Relaxed structures from a DFT study of Ir(CH2CHCH2)2(CH2CCH2) adsorbed on Ir(211)

They can include metastable forms and reference structures, such as a clean host or a free molecule. Learned potentials proposed many of the starting structures, and made any amorphous part.

A slab (C9H14Ir121), relaxed in rev-vdW-DF2 with the first 60 atoms held:
144
Lattice="13.643 0 0 -2.7286 13.3674 0 0 0 25" pbc="T T F"
Ir 6.822 0 6
Ir -0.273 1.337 6
Ir 6.276 2.674 6
Ir -0.819 4.01 6
Ir 5.73 5.347 6
Ir -1.364 6.684 6
Ir 5.184 8.02 6
Ir -1.91 9.357 6
Ir 4.639 10.694 6
Ir -2.456 12.031 6
Ir 2.183 0.446 6.788
Ir 8.732 1.782 6.788
Ir 1.637 3.119 6.788
Ir 8.186 4.456 6.788
Ir 1.091 5.792 6.788
Ir 7.64 7.129 6.788
Ir 0.546 8.466 6.788
Ir 7.094 9.803 6.788
Ir 0 11.139 6.788
Ir 6.549 12.476 6.788
Ir 11.187 0.891 7.575
Ir 4.093 2.228 7.575
Ir 10.642 3.565 7.575
Ir 3.547 4.901 7.575
Ir 10.096 6.238 7.575
Ir 3.002 7.575 7.575
Ir 9.55 8.912 7.575
Ir 2.456 10.248 7.575
Ir 9.004 11.585 7.575
Ir 1.91 12.922 7.575
Ir 0 0 8.363
Ir 6.549 1.337 8.363
Ir -0.546 2.674 8.363
Ir 6.003 4.01 8.363
Ir -1.091 5.347 8.363
Ir 5.457 6.684 8.363
Ir -1.637 8.02 8.363
Ir 4.912 9.357 8.363
Ir -2.183 10.694 8.363
Ir 4.366 12.031 8.363
Ir 9.004 0.446 9.151
Ir 1.91 1.782 9.151
Ir 8.459 3.119 9.151
Ir 1.364 4.456 9.151
Ir 7.913 5.792 9.151
Ir 0.819 7.129 9.151
Ir 7.367 8.466 9.151
Ir 0.273 9.803 9.151
Ir 6.822 11.139 9.151
Ir -0.273 12.476 9.151
Ir 4.366 0.891 9.938
Ir 10.914 2.228 9.938
Ir 3.82 3.565 9.938
Ir 10.369 4.901 9.938
Ir 3.274 6.238 9.938
Ir 9.823 7.575 9.938
Ir 2.729 8.912 9.938
Ir 9.277 10.248 9.938
Ir 2.183 11.585 9.938
Ir 8.732 12.922 9.938
Ir 13.344 1.336 10.728
Ir 6.25 2.672 10.717
Ir 12.807 4.003 10.731
Ir 5.701 5.346 10.708
Ir 12.257 6.676 10.72
Ir 5.154 8.017 10.715
Ir 11.709 9.355 10.721
Ir 4.609 10.684 10.711
Ir 11.164 12.03 10.724
Ir 4.07 13.351 10.701
Ir 2.154 0.45 11.463
Ir 8.693 1.782 11.473
Ir 1.612 3.109 11.465
Ir 8.156 4.446 11.481
Ir 1.059 5.783 11.463
Ir 7.605 7.123 11.454
Ir 0.512 8.459 11.461
Ir 7.06 9.794 11.454
Ir -0.032 11.137 11.458
Ir 6.513 12.465 11.451
Ir 10.098 6.238 12.249
Ir 11.182 0.902 12.263
Ir 4.097 2.236 12.273
Ir 10.64 3.558 12.288
Ir 3.559 4.886 12.283
Ir 3.015 7.577 12.275
Ir 9.555 8.908 12.257
Ir 2.467 10.251 12.271
Ir 9.01 11.592 12.259
Ir 1.913 12.93 12.27
Ir 6.551 1.303 13.092
Ir 12.533 5.346 13.136
Ir 5.453 6.681 13.111
Ir 12.001 8.016 13.137
Ir 4.91 9.352 13.136
Ir 11.447 10.683 13.14
Ir 4.351 12.017 13.114
Ir 0.002 0.007 13.151
Ir 13.088 2.663 13.155
Ir 6.01 4.017 13.15
Ir 8.997 0.374 13.761
Ir 1.919 1.783 13.805
Ir 1.334 4.444 13.784
Ir 7.901 5.833 13.778
Ir 0.796 7.122 13.785
Ir 7.343 8.466 13.782
Ir 0.249 9.806 13.783
Ir 6.801 11.125 13.784
Ir -0.308 12.468 13.769
Ir 8.381 3.13 13.899
Ir 3.147 6.21 14.538
Ir 9.735 7.583 14.501
Ir 2.621 8.895 14.504
Ir 9.177 10.228 14.495
Ir 8.643 12.891 14.508
Ir 4.307 0.848 14.587
Ir 10.753 2.17 14.587
Ir 3.774 3.595 14.601
Ir 10.3 4.939 14.554
Ir 2.053 11.569 14.553
Ir 6.26 2.484 15.447
C 9.22 2.84 15.874
H 6.503 5.008 16.242
H 8.218 1.005 16.44
C 9.679 4.153 16.391
C 4.013 5.955 16.432
C 8.15 2.098 16.547
C 4.414 4.527 16.485
H 4.845 6.667 16.534
C 2.511 12.259 16.498
C 4.673 0.26 16.632
C 5.862 4.194 16.624
H 3.602 12.214 16.634
H 8.895 4.746 16.893
H 3.626 0.268 16.978
H 10.578 4.088 17.03
C 5.504 1.375 17.148
H 3.754 3.912 17.124
H 3.179 6.21 17.107
H 2.003 11.502 17.12
H 8.002 2.403 17.594
H 6.362 1.027 17.74
H 4.907 2.082 17.741
H 6.14 3.954 17.665

A slab (C9H14Ir121), relaxed in rev-vdW-DF2 with the first 60 atoms held:
144
Lattice="13.643 0 0 -2.7286 13.3674 0 0 0 25" pbc="T T F"
Ir 6.822 0 6
Ir -0.273 1.337 6
Ir 6.276 2.674 6
Ir -0.819 4.01 6
Ir 5.73 5.347 6
Ir -1.364 6.684 6
Ir 5.184 8.02 6
Ir -1.91 9.357 6
Ir 4.639 10.694 6
Ir -2.456 12.031 6
Ir 2.183 0.446 6.788
Ir 8.732 1.782 6.788
Ir 1.637 3.119 6.788
Ir 8.186 4.456 6.788
Ir 1.091 5.792 6.788
Ir 7.64 7.129 6.788
Ir 0.546 8.466 6.788
Ir 7.094 9.803 6.788
Ir 0 11.139 6.788
Ir 6.549 12.476 6.788
Ir 11.187 0.891 7.575
Ir 4.093 2.228 7.575
Ir 10.642 3.565 7.575
Ir 3.547 4.901 7.575
Ir 10.096 6.238 7.575
Ir 3.002 7.575 7.575
Ir 9.55 8.912 7.575
Ir 2.456 10.248 7.575
Ir 9.004 11.585 7.575
Ir 1.91 12.922 7.575
Ir 0 0 8.363
Ir 6.549 1.337 8.363
Ir -0.546 2.674 8.363
Ir 6.003 4.01 8.363
Ir -1.091 5.347 8.363
Ir 5.457 6.684 8.363
Ir -1.637 8.02 8.363
Ir 4.912 9.357 8.363
Ir -2.183 10.694 8.363
Ir 4.366 12.031 8.363
Ir 9.004 0.446 9.151
Ir 1.91 1.782 9.151
Ir 8.459 3.119 9.151
Ir 1.364 4.456 9.151
Ir 7.913 5.792 9.151
Ir 0.819 7.129 9.151
Ir 7.367 8.466 9.151
Ir 0.273 9.803 9.151
Ir 6.822 11.139 9.151
Ir -0.273 12.476 9.151
Ir 4.366 0.891 9.938
Ir 10.914 2.228 9.938
Ir 3.82 3.565 9.938
Ir 10.369 4.901 9.938
Ir 3.274 6.238 9.938
Ir 9.823 7.575 9.938
Ir 2.729 8.912 9.938
Ir 9.277 10.248 9.938
Ir 2.183 11.585 9.938
Ir 8.732 12.922 9.938
Ir 13.348 1.334 10.718
Ir 6.253 2.669 10.721
Ir 12.809 4.007 10.718
Ir 5.703 5.357 10.7
Ir 12.264 6.676 10.715
Ir 5.158 8.015 10.714
Ir 11.712 9.351 10.716
Ir 4.61 10.689 10.717
Ir 11.167 12.025 10.72
Ir 4.069 13.362 10.71
Ir 2.156 0.441 11.461
Ir 8.683 1.801 11.509
Ir 1.612 3.103 11.458
Ir 8.144 4.449 11.498
Ir 1.064 5.78 11.458
Ir 7.601 7.116 11.484
Ir 0.512 8.456 11.461
Ir 7.059 9.794 11.456
Ir -0.028 11.132 11.453
Ir 6.51 12.471 11.455
Ir 11.19 0.895 12.246
Ir 9.009 11.586 12.248
Ir 4.098 2.223 12.28
Ir 10.624 3.559 12.254
Ir 3.55 4.893 12.275
Ir 10.093 6.225 12.265
Ir 3.014 7.573 12.271
Ir 9.555 8.912 12.25
Ir 2.471 10.244 12.273
Ir 1.924 12.942 12.284
Ir 0.003 0.006 13.146
Ir 6.543 1.324 13.144
Ir 5.97 4.034 13.063
Ir 12.528 5.354 13.146
Ir 5.431 6.69 13.102
Ir 11.999 8.013 13.138
Ir 4.909 9.359 13.141
Ir 11.451 10.683 13.142
Ir 4.362 12.027 13.114
Ir -0.545 2.671 13.15
Ir 9.012 0.413 13.787
Ir 1.905 1.779 13.795
Ir 1.313 4.447 13.764
Ir 0.795 7.111 13.778
Ir 7.352 8.483 13.782
Ir 0.247 9.801 13.781
Ir 6.804 11.137 13.782
Ir -0.325 12.449 13.769
Ir 7.899 5.838 13.855
Ir 8.421 3.109 14.048
Ir 10.884 2.15 14.488
Ir 10.361 4.909 14.518
Ir 9.764 7.612 14.502
Ir 2.618 8.876 14.505
Ir 9.188 10.24 14.496
Ir 2.049 11.554 14.534
Ir 8.656 12.888 14.498
Ir 4.295 0.816 14.589
Ir 3.712 3.574 14.589
Ir 3.135 6.198 14.572
Ir 6.09 2.781 15.43
C 7.539 4.091 15.927
C 7.324 5.535 15.899
H 6.285 5.858 15.984
C 8.882 3.603 16.144
H 7.377 0.61 16.293
H 9.635 4.404 16.435
C 2.725 12.13 16.43
C 5.261 0.234 16.493
H 3.77 11.804 16.542
C 3.737 4.18 16.648
C 3.6 5.662 16.57
H 7.988 6.105 16.567
C 6.46 1.104 16.658
H 9.071 2.676 16.694
H 4.497 6.218 16.88
H 2.815 3.678 16.983
H 4.403 0.536 17.121
C 4.989 3.538 17.142
H 2.711 6.044 17.099
H 2.054 11.566 17.1
H 6.599 1.453 17.694
H 5.649 4.231 17.68
H 4.768 2.669 17.777

A slab (C9H14Ir121), relaxed in rev-vdW-DF2 with the first 60 atoms held:
144
Lattice="13.643 0 0 -2.7286 13.3674 0 0 0 25" pbc="T T F"
Ir 6.822 0 6
Ir -0.273 1.337 6
Ir 6.276 2.674 6
Ir -0.819 4.01 6
Ir 5.73 5.347 6
Ir -1.364 6.684 6
Ir 5.184 8.02 6
Ir -1.91 9.357 6
Ir 4.639 10.694 6
Ir -2.456 12.031 6
Ir 2.183 0.446 6.788
Ir 8.732 1.782 6.788
Ir 1.637 3.119 6.788
Ir 8.186 4.456 6.788
Ir 1.091 5.792 6.788
Ir 7.64 7.129 6.788
Ir 0.546 8.466 6.788
Ir 7.094 9.803 6.788
Ir 0 11.139 6.788
Ir 6.549 12.476 6.788
Ir 11.187 0.891 7.575
Ir 4.093 2.228 7.575
Ir 10.642 3.565 7.575
Ir 3.547 4.901 7.575
Ir 10.096 6.238 7.575
Ir 3.002 7.575 7.575
Ir 9.55 8.912 7.575
Ir 2.456 10.248 7.575
Ir 9.004 11.585 7.575
Ir 1.91 12.922 7.575
Ir 0 0 8.363
Ir 6.549 1.337 8.363
Ir -0.546 2.674 8.363
Ir 6.003 4.01 8.363
Ir -1.091 5.347 8.363
Ir 5.457 6.684 8.363
Ir -1.637 8.02 8.363
Ir 4.912 9.357 8.363
Ir -2.183 10.694 8.363
Ir 4.366 12.031 8.363
Ir 9.004 0.446 9.151
Ir 1.91 1.782 9.151
Ir 8.459 3.119 9.151
Ir 1.364 4.456 9.151
Ir 7.913 5.792 9.151
Ir 0.819 7.129 9.151
Ir 7.367 8.466 9.151
Ir 0.273 9.803 9.151
Ir 6.822 11.139 9.151
Ir -0.273 12.476 9.151
Ir 4.366 0.891 9.938
Ir 10.914 2.228 9.938
Ir 3.82 3.565 9.938
Ir 10.369 4.901 9.938
Ir 3.274 6.238 9.938
Ir 9.823 7.575 9.938
Ir 2.729 8.912 9.938
Ir 9.277 10.248 9.938
Ir 2.183 11.585 9.938
Ir 8.732 12.922 9.938
Ir 13.34 1.327 10.711
Ir 6.253 2.673 10.724
Ir 12.801 3.994 10.701
Ir 5.704 5.346 10.728
Ir 12.253 6.683 10.717
Ir 5.167 8.014 10.731
Ir 11.704 9.356 10.708
Ir 4.617 10.686 10.72
Ir 11.157 12.027 10.715
Ir 4.069 13.365 10.721
Ir 2.148 0.437 11.454
Ir 8.7 1.78 11.458
Ir 1.602 3.108 11.45
Ir 8.156 4.461 11.463
Ir 1.053 5.792 11.473
Ir 7.615 7.119 11.465
Ir 0.516 8.456 11.481
Ir 7.062 9.793 11.463
Ir -0.035 11.133 11.454
Ir 6.515 12.469 11.461
Ir 2.458 10.248 12.249
Ir 11.198 0.894 12.271
Ir 4.098 2.235 12.259
Ir 10.644 3.573 12.27
Ir 3.542 4.912 12.263
Ir 10.1 6.246 12.273
Ir 3 7.568 12.288
Ir 9.562 8.896 12.283
Ir 9.018 11.586 12.275
Ir 1.915 12.918 12.257
Ir 6.536 1.326 13.14
Ir 13.082 2.66 13.113
Ir 12.554 5.314 13.092
Ir 4.893 9.357 13.136
Ir 11.456 10.691 13.111
Ir 4.361 12.026 13.137
Ir 10.913 13.362 13.136
Ir 6.005 4.017 13.151
Ir 5.447 6.673 13.155
Ir -1.63 8.027 13.15
Ir 8.981 0.449 13.783
Ir 1.89 1.768 13.784
Ir 8.424 3.111 13.769
Ir 1.357 4.384 13.761
Ir 7.923 5.793 13.805
Ir 7.337 8.455 13.784
Ir 0.261 9.843 13.778
Ir 6.799 11.132 13.785
Ir -0.297 12.476 13.782
Ir 0.741 7.14 13.899
Ir 4.266 0.871 14.495
Ir 3.731 3.534 14.508
Ir 9.15 10.22 14.538
Ir 2.095 11.593 14.501
Ir 8.624 12.905 14.504
Ir 10.786 2.212 14.553
Ir 10.31 4.858 14.587
Ir 3.113 6.179 14.587
Ir 9.777 7.605 14.601
Ir 2.66 8.949 14.554
Ir 12.262 6.495 15.447
C 1.58 6.85 15.874
H -1.137 9.018 16.243
H 0.578 5.014 16.439
C 2.04 8.162 16.391
C 10.016 9.966 16.432
C 11.253 2.902 16.494
C 0.51 6.108 16.547
C 10.417 8.537 16.486
H 10.849 10.677 16.532
H 12.346 2.865 16.623
C 10.679 4.268 16.631
C 11.864 8.204 16.625
H 1.257 8.755 16.894
H 9.633 4.269 16.979
H 2.939 8.096 17.029
H 10.755 2.143 17.121
C 11.506 5.386 17.148
H 9.756 7.923 17.125
H 9.183 10.222 17.107
H 0.362 6.412 17.595
H 12.363 5.041 17.741
H 10.906 6.092 17.739
H -1.502 7.963 17.666
